Relaxed point defects in GeAs2Se4 (R-3m)

Each is one defect in a periodic cell, named by the atoms that it adds and removes. Nearby atoms may have rearranged, and its site needn't be the most stable one. Unless it was free, the lattice is the bulk crystal's, which may come from another functional.

Ga in place of one As atom (As13GaGe7Se28, charge -2), relaxed in r2SCAN+rVV10:
49
Lattice="-9.5497 -3.3081 0 -7.6398 6.6162 0 -1.9099 -1.1027 -12.5644" pbc="T T T"
Ge -13.409 -1.162 -12.538
Ge -5.726 -1.115 -12.535
Ge -1.935 -1.106 -12.522
Ge -15.262 2.196 -12.494
Ge -7.662 2.24 -12.544
Se -9.539 -3.3 -10.957
Se -15.29 0.007 -11
Se -11.451 0.005 -10.974
Se -7.615 -0.016 -10.963
Se -3.816 -0.007 -10.968
Se -13.363 3.301 -10.971
Se -9.565 3.334 -10.965
As -7.575 -2.16 -9.179
As -13.285 1.097 -9.154
As -9.582 1.155 -9.176
Ga -11.428 4.403 -9.203
As -11.365 -2.249 -9.075
As -5.707 1.047 -9.074
As -7.63 4.425 -9.141
Se -9.463 -1.09 -7.792
Se -5.76 -1.01 -7.754
Se -11.427 2.087 -7.771
Se -15.149 2.216 -7.797
Se -7.695 2.293 -7.754
Se -13.331 -1.143 -7.742
Se -9.379 5.573 -7.748
Se -9.576 -3.309 -4.792
Se -11.478 -0.057 -4.801
Se -7.679 -0.013 -4.792
Se -3.859 -0.012 -4.803
Se -13.427 3.314 -4.81
Se -9.648 3.296 -4.802
Se -5.807 3.274 -4.817
As -11.489 -2.194 -3.392
As -7.649 -2.195 -3.371
As -13.443 1.087 -3.367
As -9.608 1.081 -3.366
As -5.769 1.072 -3.396
As -11.49 4.377 -3.39
As -7.673 4.422 -3.382
Se -9.56 -1.087 -1.662
Se -5.744 -1.081 -1.664
Se -15.283 2.187 -1.699
Se -11.479 2.207 -1.694
Se -7.649 2.213 -1.672
Se -3.822 2.231 -1.674
Se -9.546 5.506 -1.658
Ge -7.629 0.018 -0.012
Ge -9.567 3.288 -0.026

Ga in place of one As atom (As13GaGe7Se28), relaxed in r2SCAN+rVV10:
49
Lattice="-9.5497 -3.3081 0 -7.6398 6.6162 0 -1.9099 -1.1027 -12.5644" pbc="T T T"
Ge -9.542 -1.092 -12.541
Ge -5.718 -1.099 -12.543
Ge -15.244 2.221 -12.526
Se -11.44 -0.01 -10.953
Se -9.531 -3.315 -10.945
Se -3.822 -0.066 -10.906
Se -15.276 0.01 -10.945
Se -7.636 -0.003 -10.946
Se -13.322 3.328 -10.934
Se -9.597 3.337 -10.883
As -7.572 -2.179 -9.22
As -13.307 1.106 -9.18
As -9.505 1.141 -9.172
As -5.667 1.101 -9.191
As -7.57 4.411 -9.179
Ga -11.368 4.474 -9.222
As -11.383 -2.21 -9.129
Se -5.619 -1.09 -7.856
Se -11.42 2.309 -7.863
Se -13.3 -1.093 -7.769
Se -9.448 -1.099 -7.786
Se -15.232 2.213 -7.795
Se -7.582 2.205 -7.775
Se -9.5 5.522 -7.816
Se -9.612 -3.319 -4.787
Se -11.514 -0.013 -4.797
Se -7.691 -0.039 -4.793
Se -3.859 -0.021 -4.793
Se -13.446 3.291 -4.795
Se -9.601 3.288 -4.804
Se -5.763 3.296 -4.802
As -11.471 -2.192 -3.367
As -7.639 -2.179 -3.375
As -13.392 1.115 -3.415
As -9.575 1.146 -3.406
As -5.756 1.128 -3.396
As -7.669 4.446 -3.39
As -11.484 4.459 -3.383
Se -9.551 5.518 -1.66
Se -9.571 -1.116 -1.619
Se -5.729 -1.107 -1.648
Se -15.291 2.211 -1.623
Se -11.454 2.199 -1.625
Se -7.645 2.202 -1.645
Se -3.834 2.205 -1.635
Ge -5.715 3.329 -0.06
Ge -9.53 -3.295 -0.01
Ge -11.445 0.031 -0.032
Ge -9.526 3.302 -0.013

Ga in place of one As atom (As13GaGe7Se28, charge -1, atomic moments summing to 0.6 μB), relaxed in r2SCAN+rVV10:
49
Lattice="-9.5497 -3.3081 0 -7.6398 6.6162 0 -1.9099 -1.1027 -12.5644" pbc="T T T"
Ge -11.447 -4.39 -12.555
Ge -9.537 -1.076 -12.559
Ge -5.704 -1.088 -12.535
Ge -15.246 2.218 -12.519
Se -9.529 -3.313 -10.956
Se -15.283 0.004 -10.971
Se -11.44 -0.007 -10.965
Se -13.332 3.318 -10.951
Se -7.618 -0.013 -10.95
Se -3.81 -0.033 -10.943
Se -9.576 3.334 -10.93
As -7.577 -2.153 -9.203
As -13.295 1.127 -9.18
As -9.531 1.171 -9.185
Ga -11.391 4.44 -9.198
As -7.582 4.426 -9.175
As -11.375 -2.22 -9.093
As -5.668 1.08 -9.148
Se -13.297 -1.117 -7.757
Se -9.449 -1.094 -7.782
Se -5.675 -1.062 -7.815
Se -15.197 2.208 -7.799
Se -11.422 2.21 -7.817
Se -7.62 2.235 -7.778
Se -9.454 5.533 -7.79
Se -9.597 -3.308 -4.794
Se -11.493 -0.031 -4.804
Se -7.673 -0.028 -4.795
Se -3.851 -0.02 -4.794
Se -13.437 3.303 -4.805
Se -9.614 3.294 -4.805
Se -5.778 3.284 -4.811
As -11.469 -2.182 -3.377
As -7.63 -2.173 -3.376
As -13.407 1.112 -3.399
As -9.586 1.129 -3.391
As -5.758 1.118 -3.394
As -11.481 4.442 -3.384
As -7.672 4.447 -3.391
Se -5.73 -1.099 -1.659
Se -15.283 2.201 -1.653
Se -11.459 2.198 -1.66
Se -7.641 2.202 -1.66
Se -3.822 2.22 -1.651
Se -9.545 5.512 -1.669
Se -9.561 -1.101 -1.637
Ge -11.467 -0.003 -0.01
Ge -9.542 3.298 -0.017
Ge -5.729 3.351 -0.023
